Relaxed structures from a DFT study of these cases:
- the reaction Ti(hfac)3* + F* → Ti vacancy + TiF(hfac)3(g) at a top Ti atom (originally bonded to 4 O and 2 F) on fluorinated anatase TiO2(101), with 10.3 F per nm²
- the reaction Ti(hfac)2* + F* + Hhfac(g) → Ti(hfac)3* + HF(g) at a top Ti atom (originally bonded to 4 O and 2 F) on fluorinated anatase TiO2(101), with 10.3 F per nm²
- the reaction Ti* + 4 F* → Ti vacancy + TiF4(g) at a top Ti atom (originally bonded to 4 O and 2 F) on fluorinated anatase TiO2(101), with 10.3 F per nm²
- a top Ti atom (originally bonded to 4 O and 2 F) carrying 3 hfac (the surface has 3 F fewer) on fluorinated anatase TiO2(101), with 10.3 F per nm²
- a top Ti atom (originally bonded to 4 O and 2 F) carrying 2 hfac (the surface has 2 F fewer) on fluorinated anatase TiO2(101), with 10.3 F per nm²
- the reaction Ti* + 4 F* + 3 Hhfac(g) → Ti vacancy + TiF(hfac)3(g) + 3 HF(g) at a top Ti atom (originally bonded to 4 O and 2 F) on fluorinated anatase TiO2(101), with 10.3 F per nm²

They can include metastable forms and reference structures, such as a clean host or a free molecule. Learned potentials proposed many of the starting structures, and made any amorphous part.

A slab (C15F39H3O90Ti48), relaxed in r2SCAN+rVV10 with the first 42 atoms held:
195
Lattice="11.3252 0 0 0 10.2475 0 0 0 35" pbc="T T F"
F 3.767 3.546 6.002
F 7.538 3.544 6.002
F 11.314 3.545 6
F 1.879 8.669 6.002
F 5.65 8.667 6.001
F 9.429 8.669 6.001
F 3.764 1.224 7.089
F 7.542 1.224 7.09
F 11.317 1.224 7.089
F 1.877 6.347 7.089
F 5.652 6.347 7.089
F 9.429 6.348 7.089
Ti 3.766 3.128 7.697
Ti 7.542 3.128 7.697
Ti 11.317 3.127 7.695
Ti 1.878 8.25 7.697
Ti 5.652 8.25 7.697
Ti 9.428 8.251 7.696
O 1.878 3.411 7.979
O 5.653 3.412 7.981
O 9.428 3.411 7.98
O 3.765 8.535 7.982
O 7.541 8.535 7.98
O 11.316 8.536 7.98
O 3.765 4.921 8.495
O 7.541 4.921 8.493
O 11.316 4.92 8.493
O 1.878 10.044 8.495
O 5.653 10.044 8.493
O 9.428 10.045 8.494
Ti 3.766 0.142 8.724
Ti 7.541 0.141 8.724
Ti 11.317 0.142 8.724
Ti 1.879 5.265 8.725
Ti 5.654 5.265 8.725
Ti 9.43 5.266 8.725
O 3.767 1.957 9.402
O 7.542 1.957 9.403
O 11.316 1.958 9.403
O 1.879 7.081 9.402
O 5.655 7.081 9.403
O 9.43 7.081 9.403
O 1.877 4.923 10.565
O 5.654 4.925 10.568
O 9.427 4.923 10.567
O 3.769 10.047 10.569
O 11.316 10.049 10.565
O 7.54 10.05 10.566
Ti 3.771 1.686 11.268
Ti 7.543 1.685 11.26
Ti 11.308 1.698 11.268
Ti 1.883 6.793 11.269
Ti 5.658 6.788 11.267
Ti 9.424 6.787 11.272
O 1.879 2.026 11.46
O 5.653 2.026 11.467
O 9.428 2.028 11.463
O 3.768 7.148 11.463
O 7.541 7.149 11.467
O 11.318 7.149 11.461
O 3.767 3.503 12.029
O 7.541 3.506 12.038
O 11.314 3.507 12.028
O 1.882 8.625 12.026
O 5.653 8.626 12.032
O 9.43 8.627 12.027
Ti 1.881 3.852 12.217
Ti 5.657 3.858 12.243
Ti 9.424 3.869 12.244
Ti 3.77 8.981 12.199
Ti 7.54 8.978 12.225
Ti 11.314 8.983 12.174
O 3.76 0.581 12.912
O 7.541 0.6 12.897
O 11.318 0.592 12.902
O 1.888 5.702 12.908
O 5.655 5.709 12.912
O 9.427 5.707 12.911
O 1.874 3.533 14.084
O 5.646 3.554 14.104
O 9.433 3.554 14.108
O 3.771 8.667 14.098
O 7.539 8.701 14.096
O 11.321 8.678 14.068
Ti 3.777 0.296 14.779
Ti 7.542 0.321 14.755
Ti 11.299 0.325 14.767
Ti 1.889 5.376 14.785
Ti 5.67 5.377 14.795
Ti 9.408 5.372 14.816
O 1.878 0.619 14.988
O 5.651 0.639 14.97
O 9.427 0.651 14.971
O 11.318 5.741 14.959
O 3.778 5.758 14.963
O 7.538 5.78 14.95
O 3.764 2.108 15.526
O 11.32 2.118 15.539
O 1.883 7.225 15.519
O 9.432 7.24 15.521
O 7.537 2.123 15.56
O 5.651 7.236 15.568
Ti 11.315 7.58 15.602
Ti 1.886 2.447 15.742
Ti 3.778 7.58 15.678
Ti 5.653 2.455 15.821
Ti 9.419 2.48 15.82
Ti 7.545 7.594 15.753
O 1.935 4.313 16.411
O 5.704 4.332 16.449
O 11.294 9.437 16.409
O 7.528 9.517 16.426
O 9.364 4.352 16.463
O 3.782 9.437 16.454
O 11.319 7.244 17.535
O 1.896 2.138 17.616
O 5.592 2.111 17.619
O 9.464 2.13 17.614
O 3.729 7.246 17.618
O 7.569 7.368 17.593
Ti 7.531 9.058 18.187
Ti 11.294 9.163 18.224
Ti 1.895 3.991 18.274
Ti 5.766 4.121 18.332
O 0.05 4.378 18.304
Ti 3.768 9.121 18.277
Ti 9.333 4.122 18.392
O 3.741 4.369 18.451
O 1.872 9.425 18.496
O 9.405 9.436 18.528
O 5.654 9.453 18.539
O 7.552 3.995 18.567
O 11.312 0.683 18.938
O 7.539 0.784 19.049
Ti 0.009 6.156 18.999
O 3.742 0.656 19.103
O 5.597 5.799 19.082
Ti 9.389 1.031 19.227
O 1.868 5.756 19.243
Ti 3.832 6.147 19.16
Ti 1.866 0.982 19.269
Ti 5.675 1.027 19.271
O 9.588 5.718 19.275
F 1.875 2.887 19.913
F 5.478 2.929 19.903
F 9.646 2.906 19.909
F 0.005 7.986 19.87
F 3.757 7.981 19.945
F 7.467 8.373 20.259
F 1.68 0.588 20.988
F 9.496 0.615 20.974
F 5.704 0.689 21.03
O 3.9 5.539 21.235
F 0.175 5.88 21.434
O 6.938 5.942 21.6
O 9.402 7.252 21.921
Ti 7.529 7.676 21.946
C 4.236 4.623 21.99
F 7.895 2.732 22.115
F 9.098 4.538 22.112
C 6.734 4.78 22.113
F 1.483 7.46 22.181
F 1.911 4.199 22.324
F 3.254 2.499 22.38
C 5.535 4.178 22.35
C 0.341 6.826 22.393
C 10.452 7.754 22.433
F 3.508 9.609 22.409
O 5.789 8.386 22.488
C 7.976 3.989 22.557
C 3.118 3.793 22.675
H 5.579 3.212 22.839
O 8.195 9.343 22.881
C 10.521 8.955 23.098
C 9.339 9.678 23.28
H 0.135 9.324 23.483
F 10.131 1.657 23.569
F 0.418 6.182 23.563
C 5.311 8.676 23.62
C 4.037 9.534 23.607
F 8.034 3.954 23.903
O 7.58 7.013 23.898
F 4.345 0.517 24.046
F 3.234 3.926 24.016
C 9.407 0.702 24.145
F 8.191 1.162 24.415
F 3.122 9.021 24.456
C 5.83 8.287 24.848
C 6.922 7.427 24.89
F 10 0.385 25.316
H 5.331 8.58 25.759
C 7.406 6.863 26.232
F 7.204 5.543 26.272
F 8.716 7.095 26.372
F 6.769 7.418 27.268

A slab (C15F39H3O90Ti48), relaxed in r2SCAN+rVV10 with the first 42 atoms held:
195
Lattice="11.3252 0 0 0 10.2475 0 0 0 35" pbc="T T F"
F 3.767 3.546 6.002
F 7.538 3.544 6.002
F 11.314 3.545 6
F 1.879 8.669 6.002
F 5.65 8.667 6.001
F 9.429 8.669 6.001
F 3.764 1.224 7.089
F 7.542 1.224 7.09
F 11.317 1.224 7.089
F 1.877 6.347 7.089
F 5.652 6.347 7.089
F 9.429 6.348 7.089
Ti 3.766 3.128 7.697
Ti 7.542 3.128 7.697
Ti 11.317 3.127 7.695
Ti 1.878 8.25 7.697
Ti 5.652 8.25 7.697
Ti 9.428 8.251 7.696
O 1.878 3.411 7.979
O 5.653 3.412 7.981
O 9.428 3.411 7.98
O 3.765 8.535 7.982
O 7.541 8.535 7.98
O 11.316 8.536 7.98
O 3.765 4.921 8.495
O 7.541 4.921 8.493
O 11.316 4.92 8.493
O 1.878 10.044 8.495
O 5.653 10.044 8.493
O 9.428 10.045 8.494
Ti 3.766 0.142 8.724
Ti 7.541 0.141 8.724
Ti 11.317 0.142 8.724
Ti 1.879 5.265 8.725
Ti 5.654 5.265 8.725
Ti 9.43 5.266 8.725
O 3.767 1.957 9.402
O 7.542 1.957 9.403
O 11.316 1.958 9.403
O 1.879 7.081 9.402
O 5.655 7.081 9.403
O 9.43 7.081 9.403
O 1.878 4.922 10.564
O 5.655 4.922 10.568
O 9.425 4.923 10.566
O 3.768 10.047 10.566
O 7.541 10.049 10.567
O 11.314 10.049 10.565
Ti 3.77 1.682 11.267
Ti 7.544 1.675 11.268
Ti 11.308 1.698 11.269
Ti 1.879 6.792 11.269
Ti 5.662 6.8 11.273
Ti 9.421 6.787 11.272
O 1.881 2.026 11.459
O 5.653 2.027 11.466
O 9.427 2.027 11.464
O 3.767 7.145 11.461
O 7.542 7.148 11.467
O 11.316 7.151 11.462
O 3.77 3.503 12.033
O 7.539 3.505 12.038
O 11.314 3.507 12.024
O 1.879 8.625 12.026
O 5.655 8.627 12.023
O 9.428 8.627 12.032
Ti 1.881 3.852 12.216
Ti 5.658 3.87 12.213
Ti 9.423 3.868 12.242
Ti 3.767 8.975 12.197
Ti 7.543 8.989 12.231
Ti 11.312 8.988 12.173
O 3.762 0.577 12.907
O 7.544 0.591 12.907
O 11.319 0.594 12.902
O 1.883 5.701 12.906
O 5.655 5.708 12.912
O 9.427 5.705 12.909
O 1.867 3.531 14.081
O 5.657 3.553 14.102
O 9.432 3.55 14.105
O 3.783 8.656 14.084
O 7.527 8.687 14.1
O 11.316 8.687 14.069
Ti 3.77 0.282 14.771
Ti 7.553 0.285 14.795
Ti 11.302 0.326 14.773
Ti 1.883 5.368 14.783
Ti 5.676 5.403 14.809
Ti 9.404 5.371 14.815
O 1.878 0.619 14.977
O 5.655 0.63 14.975
O 9.431 0.657 14.967
O 11.315 5.738 14.965
O 3.774 5.757 14.95
O 7.536 5.78 14.951
O 0 2.122 15.54
O 3.769 2.105 15.499
O 1.875 7.225 15.501
O 9.429 7.24 15.517
O 7.536 2.114 15.573
O 5.652 7.231 15.586
Ti 11.309 7.587 15.595
Ti 1.894 2.444 15.747
Ti 5.66 2.476 15.709
Ti 3.76 7.567 15.679
Ti 9.427 2.484 15.819
Ti 7.551 7.608 15.772
O 1.963 4.305 16.411
O 3.727 9.425 16.422
O 11.295 9.445 16.425
O 7.584 9.487 16.437
O 5.685 4.33 16.45
O 9.349 4.352 16.454
O 11.312 7.249 17.512
O 1.91 2.123 17.617
O 5.559 2.104 17.579
O 9.489 2.135 17.615
O 3.699 7.231 17.607
O 7.582 7.343 17.62
O 0.046 4.383 18.235
Ti 3.764 9.115 18.249
Ti 11.298 9.153 18.249
Ti 1.875 3.965 18.276
Ti 5.755 4.105 18.338
Ti 7.551 8.999 18.269
O 5.652 9.505 18.341
Ti 9.331 4.128 18.39
O 7.538 3.985 18.532
O 3.727 4.336 18.495
O 1.875 9.412 18.518
O 9.412 9.444 18.563
O 0.001 0.667 19
O 7.54 0.831 19.023
Ti 0.014 6.157 18.963
O 3.757 0.645 19.103
Ti 5.692 1.045 19.063
O 5.582 5.766 19.099
Ti 9.403 1.051 19.234
Ti 3.815 6.125 19.181
Ti 1.888 0.966 19.312
O 1.839 5.739 19.267
O 9.612 5.693 19.31
F 5.542 2.807 19.936
F 1.804 2.87 19.915
F 9.667 2.946 19.892
F 0.009 7.93 19.856
F 3.895 8.014 19.884
F 7.278 8.623 20.203
F 5.758 0.153 20.934
F 1.827 0.58 21.031
F 9.444 0.78 20.997
O 3.789 5.649 21.203
O 6.333 6.98 21.671
F 1.988 7.992 21.805
C 4.401 4.81 21.901
F 8.549 4.393 21.982
C 6.642 5.805 22.016
Ti 6.405 8.916 21.991
C 5.778 4.734 22.138
F 8.906 6.53 22.079
F 3.896 2.528 22.358
F 2.243 3.937 22.399
O 4.489 8.718 22.41
F 10.804 8.968 22.358
O 8.246 9.229 22.439
C 8.097 5.553 22.465
H 6.167 3.819 22.56
C 3.53 3.779 22.66
C 2.343 8.053 23.078
O 6.125 0.244 23.34
C 3.862 8.011 23.25
C 10.364 9.614 23.423
C 8.857 9.861 23.352
F 11.021 0.52 23.558
F 1.916 9.212 23.601
F 1.744 7.049 23.735
F 8.144 5.476 23.812
O 6.613 8.061 23.925
F 3.712 3.95 23.987
C 6.917 0.721 24.185
C 8.282 0.457 24.279
C 4.397 7.336 24.332
F 10.613 8.861 24.516
C 5.754 7.469 24.619
F 6.509 2.982 24.716
H 8.892 0.945 25.023
H 3.753 6.781 24.996
C 6.301 1.73 25.167
F 4.996 1.542 25.303
F 6.055 5.534 25.941
C 6.259 6.859 25.94
F 7.549 7.096 26.133
F 6.876 1.634 26.373
F 5.573 7.38 26.971

A slab (C15F39H3O90Ti48), relaxed in r2SCAN+rVV10 with the first 42 atoms held:
195
Lattice="11.3252 0 0 0 10.2475 0 0 0 35" pbc="T T F"
F 3.767 3.546 6.002
F 7.538 3.544 6.002
F 11.314 3.545 6
F 1.879 8.669 6.002
F 5.65 8.667 6.001
F 9.429 8.669 6.001
F 3.764 1.224 7.089
F 7.542 1.224 7.09
F 11.317 1.224 7.089
F 1.877 6.347 7.089
F 5.652 6.347 7.089
F 9.429 6.348 7.089
Ti 3.766 3.128 7.697
Ti 7.542 3.128 7.697
Ti 11.317 3.127 7.695
Ti 1.878 8.25 7.697
Ti 5.652 8.25 7.697
Ti 9.428 8.251 7.696
O 1.878 3.411 7.979
O 5.653 3.412 7.981
O 9.428 3.411 7.98
O 3.765 8.535 7.982
O 7.541 8.535 7.98
O 11.316 8.536 7.98
O 3.765 4.921 8.495
O 7.541 4.921 8.493
O 11.316 4.92 8.493
O 1.878 10.044 8.495
O 5.653 10.044 8.493
O 9.428 10.045 8.494
Ti 3.766 0.142 8.724
Ti 7.541 0.141 8.724
Ti 11.317 0.142 8.724
Ti 1.879 5.265 8.725
Ti 5.654 5.265 8.725
Ti 9.43 5.266 8.725
O 3.767 1.957 9.402
O 7.542 1.957 9.403
O 11.316 1.958 9.403
O 1.879 7.081 9.402
O 5.655 7.081 9.403
O 9.43 7.081 9.403
O 1.877 4.923 10.566
O 5.654 4.925 10.568
O 9.427 4.923 10.567
O 3.769 10.047 10.569
O 11.316 10.049 10.565
O 7.54 10.05 10.566
Ti 3.771 1.686 11.267
Ti 7.543 1.686 11.26
Ti 11.308 1.698 11.268
Ti 1.882 6.793 11.269
Ti 5.657 6.788 11.268
Ti 9.424 6.787 11.272
O 1.879 2.026 11.46
O 5.653 2.026 11.466
O 9.428 2.028 11.464
O 3.768 7.147 11.463
O 7.541 7.149 11.467
O 11.318 7.148 11.462
O 3.767 3.503 12.029
O 7.541 3.506 12.038
O 11.314 3.507 12.029
O 1.881 8.625 12.026
O 5.652 8.626 12.032
O 9.43 8.627 12.027
Ti 1.881 3.853 12.217
Ti 5.656 3.859 12.243
Ti 9.424 3.869 12.244
Ti 3.77 8.981 12.2
Ti 7.54 8.979 12.224
Ti 11.314 8.983 12.175
O 3.76 0.581 12.912
O 7.541 0.601 12.896
O 11.318 0.592 12.902
O 1.888 5.703 12.908
O 5.655 5.709 12.911
O 9.427 5.707 12.911
O 1.874 3.534 14.085
O 5.646 3.554 14.104
O 9.432 3.554 14.109
O 3.771 8.667 14.098
O 7.539 8.702 14.095
O 11.321 8.679 14.068
Ti 3.777 0.296 14.779
Ti 7.542 0.321 14.755
Ti 11.299 0.325 14.767
Ti 1.89 5.376 14.785
Ti 5.671 5.378 14.795
Ti 9.408 5.372 14.817
O 1.878 0.619 14.988
O 5.651 0.64 14.971
O 9.427 0.652 14.971
O 11.317 5.742 14.96
O 3.777 5.757 14.964
O 7.538 5.78 14.95
O 3.763 2.108 15.526
O 11.32 2.118 15.539
O 1.883 7.225 15.518
O 9.432 7.241 15.521
O 7.537 2.123 15.561
O 5.651 7.236 15.567
Ti 11.313 7.58 15.602
Ti 1.885 2.447 15.744
Ti 3.777 7.58 15.679
Ti 5.652 2.454 15.82
Ti 9.418 2.48 15.82
Ti 7.544 7.595 15.752
O 1.934 4.314 16.413
O 5.703 4.333 16.449
O 11.293 9.438 16.409
O 7.528 9.518 16.425
O 9.364 4.353 16.464
O 3.781 9.437 16.454
O 11.319 7.244 17.534
O 1.896 2.138 17.616
O 5.591 2.113 17.619
O 9.464 2.129 17.615
O 3.728 7.248 17.617
O 7.568 7.369 17.593
Ti 7.531 9.058 18.187
Ti 11.293 9.164 18.225
Ti 1.895 3.992 18.275
Ti 5.765 4.12 18.33
O 0.049 4.375 18.31
Ti 3.768 9.121 18.276
Ti 9.332 4.123 18.392
O 3.741 4.369 18.454
O 1.872 9.425 18.497
O 9.404 9.436 18.53
O 5.654 9.455 18.537
O 7.55 3.993 18.567
O 11.312 0.683 18.94
Ti 0.008 6.156 18.998
O 3.742 0.657 19.104
O 7.538 0.784 19.05
O 5.597 5.801 19.078
Ti 9.389 1.032 19.228
O 1.868 5.757 19.24
Ti 3.834 6.146 19.162
Ti 1.869 0.982 19.27
Ti 5.676 1.028 19.273
O 9.585 5.72 19.272
F 1.88 2.888 19.913
F 5.48 2.927 19.906
F 9.642 2.907 19.912
F 0.004 7.986 19.87
F 3.759 7.982 19.946
F 7.463 8.367 20.253
F 1.682 0.591 20.99
F 9.495 0.614 20.976
F 5.704 0.683 21.03
O 3.901 5.543 21.23
F 0.167 5.875 21.43
O 6.936 5.932 21.595
O 9.398 7.247 21.912
Ti 7.524 7.667 21.94
C 4.229 4.631 21.994
F 7.883 2.725 22.128
F 9.09 4.528 22.126
C 6.727 4.776 22.118
F 1.477 7.454 22.179
F 1.902 4.214 22.308
F 3.243 2.518 22.435
C 5.525 4.181 22.359
C 0.335 6.819 22.39
C 10.444 7.746 22.432
F 3.51 9.62 22.414
O 5.782 8.373 22.483
C 7.966 3.982 22.568
C 3.104 3.821 22.688
H 5.564 3.219 22.857
O 8.187 9.336 22.869
C 10.509 8.943 23.106
C 9.327 9.667 23.28
H 0.121 9.308 23.501
F 10.107 1.65 23.586
F 0.413 6.173 23.559
C 5.314 8.675 23.616
C 4.037 9.526 23.612
F 8.018 3.949 23.914
O 7.579 7.005 23.891
F 3.202 3.997 24.025
F 4.337 0.504 24.074
C 9.386 0.687 24.153
F 8.166 1.138 24.42
F 3.123 8.992 24.449
C 5.844 8.299 24.844
C 6.93 7.431 24.884
F 9.975 0.366 25.324
H 5.352 8.603 25.754
C 7.41 6.866 26.227
F 7.177 5.551 26.278
F 8.725 7.069 26.359
F 6.791 7.444 27.263

A slab (C15F39H3O90Ti48), relaxed in r2SCAN+rVV10 with the first 42 atoms held:
195
Lattice="11.3252 0 0 0 10.2475 0 0 0 35" pbc="T T F"
F 3.767 3.546 6.002
F 7.538 3.544 6.002
F 11.314 3.545 6
F 1.879 8.669 6.002
F 5.65 8.667 6.001
F 9.429 8.669 6.001
F 3.764 1.224 7.089
F 7.542 1.224 7.09
F 11.317 1.224 7.089
F 1.877 6.347 7.089
F 5.652 6.347 7.089
F 9.429 6.348 7.089
Ti 3.766 3.128 7.697
Ti 7.542 3.128 7.697
Ti 11.317 3.127 7.695
Ti 1.878 8.25 7.697
Ti 5.652 8.25 7.697
Ti 9.428 8.251 7.696
O 1.878 3.411 7.979
O 5.653 3.412 7.981
O 9.428 3.411 7.98
O 3.765 8.535 7.982
O 7.541 8.535 7.98
O 11.316 8.536 7.98
O 3.765 4.921 8.495
O 7.541 4.921 8.493
O 11.316 4.92 8.493
O 1.878 10.044 8.495
O 5.653 10.044 8.493
O 9.428 10.045 8.494
Ti 3.766 0.142 8.724
Ti 7.541 0.141 8.724
Ti 11.317 0.142 8.724
Ti 1.879 5.265 8.725
Ti 5.654 5.265 8.725
Ti 9.43 5.266 8.725
O 3.767 1.957 9.402
O 7.542 1.957 9.403
O 11.316 1.958 9.403
O 1.879 7.081 9.402
O 5.655 7.081 9.403
O 9.43 7.081 9.403
O 1.879 4.922 10.565
O 5.655 4.922 10.57
O 9.425 4.923 10.566
O 3.768 10.048 10.567
O 7.54 10.049 10.567
O 11.314 10.05 10.564
Ti 3.771 1.682 11.267
Ti 7.543 1.676 11.268
Ti 11.308 1.701 11.269
Ti 1.88 6.793 11.269
Ti 5.661 6.797 11.273
Ti 9.42 6.786 11.272
O 1.881 2.027 11.459
O 5.653 2.028 11.466
O 9.426 2.028 11.462
O 3.767 7.145 11.462
O 7.541 7.148 11.468
O 11.315 7.15 11.462
O 3.77 3.503 12.036
O 7.538 3.505 12.041
O 11.314 3.508 12.025
O 1.879 8.625 12.023
O 5.654 8.626 12.022
O 9.427 8.627 12.031
Ti 1.882 3.852 12.216
Ti 5.657 3.871 12.219
Ti 9.422 3.867 12.241
Ti 3.767 8.976 12.197
Ti 7.542 8.989 12.228
Ti 11.312 8.988 12.168
O 3.765 0.576 12.908
O 7.543 0.592 12.906
O 11.318 0.597 12.899
O 1.885 5.701 12.906
O 5.653 5.706 12.917
O 9.423 5.703 12.908
O 1.869 3.531 14.082
O 9.432 3.548 14.106
O 5.656 3.551 14.11
O 3.781 8.655 14.086
O 7.522 8.69 14.098
O 11.319 8.69 14.062
Ti 3.773 0.281 14.774
Ti 7.551 0.288 14.792
Ti 11.302 0.33 14.769
Ti 1.885 5.369 14.783
Ti 5.671 5.397 14.815
Ti 9.4 5.369 14.814
O 1.879 0.622 14.973
O 5.656 0.631 14.978
O 9.43 0.661 14.963
O 11.314 5.735 14.961
O 3.774 5.758 14.955
O 7.532 5.775 14.954
O 0 2.122 15.545
O 3.771 2.104 15.506
O 1.875 7.224 15.508
O 9.425 7.241 15.496
O 7.534 2.115 15.576
O 5.65 7.231 15.586
Ti 11.307 7.584 15.581
Ti 1.895 2.443 15.745
Ti 5.66 2.476 15.724
Ti 3.761 7.573 15.684
Ti 9.425 2.484 15.819
Ti 7.549 7.606 15.764
O 1.965 4.305 16.41
O 3.734 9.426 16.425
O 11.293 9.446 16.412
O 7.586 9.489 16.435
O 5.676 4.325 16.464
O 9.343 4.352 16.454
O 11.284 7.249 17.492
O 1.919 2.121 17.613
O 5.566 2.094 17.597
O 9.477 2.132 17.617
O 3.712 7.239 17.619
O 7.587 7.339 17.611
O 0.036 4.375 18.224
Ti 11.303 9.155 18.233
Ti 1.872 3.968 18.271
Ti 7.556 8.995 18.26
Ti 3.77 9.115 18.257
O 5.656 9.502 18.349
Ti 5.745 4.1 18.357
Ti 9.322 4.128 18.392
O 7.53 3.987 18.539
O 3.724 4.333 18.512
O 1.878 9.428 18.488
O 9.416 9.439 18.566
Ti 0.005 6.152 18.937
O 0 0.669 18.981
O 3.763 0.643 19.127
O 7.544 0.819 19.052
Ti 5.695 1.039 19.086
O 5.572 5.761 19.124
Ti 9.409 1.051 19.233
O 1.83 5.74 19.232
Ti 3.807 6.132 19.193
Ti 1.888 0.969 19.3
O 9.609 5.694 19.312
F 0.064 7.92 19.824
F 1.79 2.871 19.911
F 9.667 2.95 19.89
F 3.846 8.03 19.912
F 5.549 2.799 19.961
F 7.288 8.568 20.184
F 5.772 0.08 20.953
F 1.797 0.566 21.015
F 9.484 0.796 21.002
O 3.709 5.704 21.191
O 6.318 6.941 21.662
F 8.364 4.293 21.935
C 4.244 4.884 21.967
Ti 6.499 8.87 21.995
C 6.535 5.778 22.104
F 10.911 8.875 22.073
F 8.834 6.388 22.23
F 3.611 2.625 22.313
C 5.6 4.779 22.295
O 8.372 9.129 22.337
F 2.03 4.114 22.366
C 7.976 5.425 22.534
C 3.298 3.877 22.664
O 4.646 8.757 22.653
H 5.924 3.877 22.794
F 2.008 8.533 22.887
C 10.524 9.335 23.243
C 9.052 9.726 23.221
O 6.371 0.235 23.329
F 11.287 0.123 23.604
F 2.658 0.192 23.717
C 4.15 8.67 23.814
F 8.027 5.211 23.864
O 6.866 7.967 23.897
C 2.694 9.113 23.865
F 3.439 3.979 24.001
C 7.227 0.707 24.116
C 8.577 0.378 24.154
F 10.679 8.361 24.165
F 5.695 2.439 24.648
H 9.251 0.854 24.848
C 6.121 7.869 24.898
C 4.787 8.264 24.971
F 2.114 8.806 25.036
C 6.667 1.685 25.158
F 7.613 2.487 25.654
H 4.24 8.194 25.897
C 6.757 7.204 26.131
F 8.082 7.296 26.102
F 6.15 0.97 26.174
F 6.417 5.906 26.169
F 6.314 7.778 27.259

A molecule (C15F19H3O6Ti), relaxed in r2SCAN+rVV10:
44
C15F19H3O6Ti
Ti 0.908 -0.017 0.863
F 2.188 -0.039 2.08
O -1.151 -0.237 0.966
C -2.071 0.593 1.184
C -3.463 0.055 0.831
F -4.426 0.957 1.045
F -3.733 -1.032 1.564
F -3.496 -0.296 -0.461
C -1.921 1.868 1.712
C -0.653 2.262 2.117
C -0.456 3.621 2.805
F 0.085 3.456 4.013
F -1.611 4.283 2.947
F 0.369 4.378 2.072
O 0.414 1.604 2.001
H -2.775 2.504 1.871
O 0.26 1.41 -0.495
C 0.645 1.692 -1.658
C -0.34 2.589 -2.417
F -0.511 3.742 -1.758
F -1.529 1.98 -2.504
F 0.078 2.871 -3.655
C 1.834 1.292 -2.252
C 2.737 0.568 -1.485
C 4.109 0.194 -2.064
F 5.085 0.699 -1.308
F 4.266 0.649 -3.313
F 4.237 -1.137 -2.087
O 2.572 0.172 -0.301
H 2.08 1.594 -3.256
O 0.51 -1.164 -0.821
C -0.102 -2.253 -0.965
C -0.45 -2.56 -2.426
F -1.114 -3.712 -2.56
F 0.669 -2.632 -3.157
F -1.209 -1.577 -2.924
C -0.438 -3.147 0.042
C -0.004 -2.872 1.332
C -0.257 -3.885 2.458
F 0.899 -4.274 3.001
F -0.902 -4.972 2.019
F -1.002 -3.316 3.413
O 0.623 -1.849 1.714
H -0.958 -4.063 -0.182

A molecule (C15F19H3O6Ti), relaxed in r2SCAN+rVV10:
44
C15F19H3O6Ti
Ti 0.203 0.408 -0.129
F 1.659 1.173 0.56
O -1.068 -1.172 -0.573
C -2.241 -1.39 -0.184
C -2.703 -2.839 -0.393
F -2.611 -3.173 -1.682
F -1.92 -3.664 0.314
F -3.968 -3.028 0.002
C -3.112 -0.454 0.372
C -2.713 0.873 0.389
C -3.688 1.968 0.84
F -4.882 1.465 1.179
F -3.187 2.607 1.901
F -3.871 2.856 -0.141
O -1.59 1.323 0.029
H -4.105 -0.735 0.678
O 1.002 -0.273 -1.849
C 1.796 0.285 -2.657
C 2.535 -0.707 -3.564
F 3.391 -0.088 -4.387
F 1.656 -1.387 -4.307
F 3.223 -1.577 -2.822
C 1.989 1.649 -2.804
C 1.121 2.49 -2.111
C 1.093 3.993 -2.426
F -0.078 4.316 -2.987
F 2.072 4.344 -3.269
F 1.233 4.702 -1.305
O 0.271 2.136 -1.259
H 2.682 2.039 -3.529
O -0.36 0.159 1.811
C 0.236 -0.376 2.792
C -0.38 0.009 4.141
F -0.322 1.332 4.314
F 0.244 -0.576 5.169
F -1.669 -0.359 4.171
C 1.298 -1.255 2.737
C 1.725 -1.704 1.483
C 2.765 -2.834 1.398
F 3.296 -3.12 2.594
F 2.188 -3.945 0.923
F 3.756 -2.49 0.573
O 1.311 -1.321 0.369
H 1.723 -1.661 3.64
